Relaxed structures from a DFT study of gaseous LaMe; name: methyllanthanum

They can include metastable forms and fragments. An ion may have rearranged or come apart. Learned potentials proposed many of the starting structures.

The neutral form of LaMe (1 C, 3 H and 1 La atoms, singlet), relaxed in ωB97X-D3(BJ):
5
pbc="F F F"
La -0.868 0.565 -1.893
C 0.096 -0.066 0.215
H 0.194 -1.156 0.298
H 1.098 0.372 0.326
H -0.52 0.284 1.054

The cation of LaMe (1 C, 3 H and 1 La atoms, charge +1, doublet), relaxed in ωB97X-D3(BJ):
5
pbc="F F F"
La -0.846 0.552 -1.881
C 0.089 -0.058 0.206
H 0.192 -1.148 0.29
H 1.089 0.376 0.332
H -0.524 0.278 1.052

The anion of LaMe (1 C, 3 H and 1 La atoms, charge -1, doublet), relaxed in ωB97X-D3(BJ):
5
pbc="F F F"
La -0.885 0.579 -1.977
C 0.098 -0.065 0.231
H 0.201 -1.159 0.312
H 1.101 0.373 0.351
H -0.515 0.272 1.082
